Relaxed structures: P42/mnm IrO2(100) on Pmn21 Ag3PS4(100)

6 cells of IrO2(100) on 2 of Ag3PS4(100), with [001] along [001]; the film is strained by +2.7% and +2.2% in the plane and −3.1% along its normal. The learned potential PET-MAD placed the film on the substrate, for up to three pairs of terminations. DFT then relaxed up to 6 Å on each side of the interface, with the rest of the substrate held and the rest of the film rigid, and the same atoms of each slab alone.

The interface (36 Ag, 36 Ir, 72 O, 12 P and 48 S atoms), relaxed in r2SCAN+rVV10:
204
Lattice="6.4887 0 0 0 13.7094 0 0 0 50.4" pbc="T T F"
S 2.306 4.721 7.518
S 2.306 11.575 7.518
Ag 2.639 2.482 8.133
Ag 2.639 9.336 8.133
S 5.258 5.432 8.85
S 5.258 12.287 8.85
P 3.236 5.496 9.141
P 3.236 12.351 9.141
S 2.385 0.536 9.399
S 2.385 7.39 9.399
Ag 6.286 0.552 9.819
Ag 6.286 7.407 9.819
S 2.688 4.559 10.923
S 2.688 11.413 10.923
Ag 3.548 2.122 10.982
Ag 3.548 8.976 10.982
Ag 0.139 4.883 11.091
Ag 0.139 11.738 11.091
S 5.987 2.406 11.406
S 5.987 9.261 11.406
P 0.167 1.339 13.06
S 2.207 1.321 13.06
Ag 3.223 5.852 13.06
S 5.789 6.331 13.06
P 0.167 8.193 13.06
S 2.207 8.176 13.06
Ag 3.223 12.707 13.06
S 5.789 13.186 13.06
S 6.021 2.363 14.735
Ag 0.337 4.81 14.746
S 6.021 9.218 14.735
Ag 0.337 11.664 14.746
Ag 3.581 2.045 15.152
S 2.776 4.492 15.163
Ag 3.581 8.9 15.152
S 2.776 11.346 15.163
S 2.545 0.523 16.838
Ag 6.468 1.003 16.838
P 3.411 5.516 16.838
S 5.451 5.534 16.838
S 2.545 7.378 16.838
Ag 6.468 7.857 16.838
P 3.411 12.371 16.838
S 5.451 12.388 16.838
Ag 3.581 2.045 18.525
S 2.776 4.492 18.513
Ag 3.581 8.9 18.525
S 2.776 11.346 18.513
S 6.021 2.363 18.942
Ag 0.337 4.81 18.93
S 6.021 9.218 18.942
Ag 0.337 11.664 18.93
P 0.167 1.339 20.617
S 2.207 1.321 20.617
Ag 3.223 5.852 20.617
S 5.789 6.331 20.617
P 0.167 8.193 20.617
S 2.207 8.176 20.617
Ag 3.223 12.707 20.617
S 5.789 13.186 20.617
S 6.021 2.363 22.292
Ag 0.337 4.81 22.303
S 6.021 9.218 22.292
Ag 0.337 11.664 22.303
Ag 3.581 2.045 22.709
S 2.776 4.492 22.72
Ag 3.581 8.9 22.709
S 2.776 11.346 22.72
Ag 0.168 7.424 23.91
S 5.458 12.311 24.345
S 2.677 7.385 24.436
P 3.402 12.355 24.418
Ag 0.058 1.003 24.469
S 5.469 5.308 24.512
P 3.434 5.425 24.463
S 2.686 0.584 24.595
Ag 0.095 10.672 25.904
Ag 3.755 9.055 25.99
S 2.689 4.544 26.149
S 2.656 11.314 26.052
S 6.074 2.69 26.459
Ag 0.949 6.236 26.593
S 6.071 8.324 26.595
Ag 3.047 1.679 26.968
S 5.727 13.382 27.181
Ag 5.458 4.637 27.729
P 6.109 1.452 28.093
Ag 3.2 12.682 28.102
Ag 2.729 7.556 28.395
Ag 0.346 11.828 28.654
P 6.002 8.588 28.825
S 1.438 9.691 28.796
S 1.436 1.778 29.018
S 4.88 6.557 29.03
S 4.647 10.206 28.987
S 4.6 2.063 29.328
O 3.042 4.476 30.047
O 6.421 4.399 30.102
O 3.064 13.23 30.2
O 6.308 13.239 30.269
O 6.289 8.386 30.459
O 3.041 8.368 30.62
Ir 4.745 5.18 30.943
Ir 1.429 0.443 30.971
Ir 4.673 0.444 30.995
Ir 1.504 5.013 31.093
Ir 1.447 9.436 31.104
Ir 4.614 9.45 31.154
O 3.048 1.338 31.784
O 6.294 1.332 31.802
O 6.274 10.446 31.792
O 3.024 10.463 31.8
O 3.094 5.894 31.913
O 6.362 5.886 31.924
O 4.677 3.617 32.322
O 1.433 3.586 32.37
O 1.427 12.728 32.386
O 4.666 12.701 32.375
O 1.428 8.189 32.633
O 4.676 8.172 32.632
Ir 3.067 2.71 33.162
Ir 6.283 2.711 33.164
Ir 3.043 11.845 33.188
Ir 6.288 11.832 33.17
Ir 3.063 7.242 33.311
Ir 6.308 7.242 33.312
O 1.432 1.832 34
O 4.675 1.831 33.992
O 1.421 10.971 34.017
O 4.668 10.965 34.014
O 1.438 6.356 34.071
O 4.685 6.366 34.083
O 6.293 13.246 34.543
O 3.051 13.251 34.547
O 3.058 4.091 34.562
O 6.293 4.091 34.56
O 3.049 8.669 34.638
O 6.293 8.674 34.635
Ir 1.428 0.409 35.368
Ir 4.674 0.407 35.37
Ir 1.43 4.952 35.394
Ir 4.675 4.955 35.397
Ir 1.427 9.557 35.401
Ir 4.672 9.558 35.4
O 3.051 1.282 36.189
O 6.295 1.282 36.189
O 3.051 5.852 36.189
O 6.295 5.852 36.189
O 3.051 10.422 36.189
O 6.295 10.422 36.189
O 1.43 3.565 36.752
O 4.674 3.565 36.752
O 1.43 8.134 36.752
O 4.674 8.134 36.752
O 1.43 12.704 36.752
O 4.674 12.704 36.752
Ir 3.052 2.681 37.555
Ir 6.296 2.681 37.555
Ir 3.052 7.251 37.555
Ir 6.296 7.251 37.555
Ir 3.052 11.821 37.555
Ir 6.296 11.821 37.555
O 1.429 1.824 38.4
O 4.673 1.824 38.4
O 1.429 6.393 38.4
O 4.673 6.393 38.4
O 1.429 10.963 38.4
O 4.673 10.963 38.4
O 3.05 4.116 38.884
O 6.295 4.116 38.884
O 3.05 8.686 38.884
O 6.295 8.686 38.884
O 3.05 13.255 38.884
O 6.295 13.255 38.884
Ir 1.429 0.392 39.735
Ir 4.673 0.392 39.735
Ir 1.429 4.961 39.735
Ir 4.673 4.961 39.735
Ir 1.429 9.531 39.735
Ir 4.673 9.531 39.735
O 3.05 1.2 40.624
O 6.295 1.2 40.624
O 3.05 5.77 40.624
O 6.295 5.77 40.624
O 3.05 10.339 40.624
O 6.295 10.339 40.624
O 1.426 3.55 41.065
O 4.67 3.55 41.065
O 1.426 8.12 41.065
O 4.67 8.12 41.065
O 1.426 12.69 41.065
O 4.67 12.69 41.065
Ir 3.048 2.639 41.883
Ir 6.293 2.639 41.883
Ir 3.048 7.209 41.883
Ir 6.293 7.209 41.883
Ir 3.048 11.778 41.883
Ir 6.293 11.778 41.883
O 1.427 2.076 42.845
O 4.671 2.076 42.845
O 1.427 6.646 42.845
O 4.671 6.646 42.845
O 1.427 11.216 42.845
O 4.671 11.216 42.845

The strained slab of P42/mnm IrO2(100) alone (36 Ir and 72 O atoms), relaxed in r2SCAN+rVV10:
108
Lattice="6.4887 0 0 0 13.7094 0 0 0 25.92" pbc="T T F"
O 3.045 4.247 6.663
O 6.289 4.247 6.663
O 3.044 8.816 6.664
O 6.289 8.816 6.664
O 3.045 13.387 6.663
O 6.289 13.386 6.663
Ir 1.423 0.358 7.566
Ir 4.667 0.358 7.566
Ir 1.423 4.927 7.566
Ir 4.667 4.928 7.566
Ir 1.422 9.497 7.566
Ir 4.666 9.498 7.566
O 3.045 1.275 8.36
O 6.289 1.275 8.36
O 3.045 5.845 8.36
O 6.289 5.845 8.36
O 3.044 10.414 8.36
O 6.289 10.414 8.36
O 1.423 3.526 8.875
O 4.667 3.526 8.875
O 1.422 8.096 8.875
O 4.667 8.096 8.875
O 1.423 12.666 8.875
O 4.667 12.666 8.875
Ir 3.045 2.675 9.711
Ir 6.289 2.675 9.711
Ir 3.044 7.245 9.711
Ir 6.289 7.245 9.711
Ir 3.045 11.814 9.711
Ir 6.289 11.814 9.711
O 1.423 1.826 10.545
O 4.667 1.826 10.546
O 1.422 6.396 10.546
O 4.667 6.396 10.546
O 1.423 10.966 10.545
O 4.667 10.966 10.546
O 3.045 4.116 11.055
O 6.29 4.116 11.054
O 3.045 8.685 11.055
O 6.29 8.686 11.054
O 3.045 13.255 11.055
O 6.29 13.255 11.055
Ir 1.423 0.402 11.885
Ir 4.667 0.402 11.885
Ir 1.423 4.972 11.885
Ir 4.667 4.972 11.885
Ir 1.423 9.541 11.885
Ir 4.667 9.541 11.885
O 3.045 1.28 12.685
O 6.289 1.28 12.685
O 3.045 5.85 12.685
O 6.289 5.85 12.685
O 3.045 10.42 12.685
O 6.289 10.42 12.685
O 1.424 3.562 13.248
O 4.668 3.562 13.248
O 1.424 8.132 13.248
O 4.668 8.132 13.248
O 1.424 12.702 13.248
O 4.668 12.702 13.248
Ir 3.046 2.679 14.05
Ir 6.29 2.679 14.05
Ir 3.046 7.249 14.05
Ir 6.29 7.249 14.05
Ir 3.046 11.819 14.05
Ir 6.29 11.819 14.05
O 1.423 1.821 14.895
O 4.667 1.821 14.895
O 1.423 6.391 14.895
O 4.667 6.391 14.895
O 1.423 10.961 14.895
O 4.667 10.961 14.895
O 3.044 4.114 15.38
O 6.289 4.114 15.38
O 3.044 8.684 15.38
O 6.289 8.684 15.38
O 3.044 13.253 15.38
O 6.289 13.253 15.38
Ir 1.423 0.389 16.23
Ir 4.667 0.389 16.23
Ir 1.423 4.959 16.23
Ir 4.667 4.959 16.23
Ir 1.423 9.529 16.23
Ir 4.667 9.529 16.23
O 3.044 1.198 17.119
O 6.289 1.198 17.119
O 3.044 5.767 17.119
O 6.289 5.767 17.119
O 3.044 10.337 17.119
O 6.289 10.337 17.119
O 1.42 3.548 17.561
O 4.664 3.548 17.561
O 1.42 8.118 17.561
O 4.664 8.118 17.561
O 1.42 12.687 17.561
O 4.664 12.687 17.561
Ir 3.042 2.637 18.378
Ir 6.286 2.637 18.378
Ir 3.042 7.206 18.378
Ir 6.286 7.206 18.378
Ir 3.042 11.776 18.378
Ir 6.286 11.776 18.378
O 1.42 2.074 19.341
O 4.665 2.074 19.341
O 1.42 6.644 19.341
O 4.665 6.644 19.341
O 1.42 11.214 19.341
O 4.665 11.214 19.341
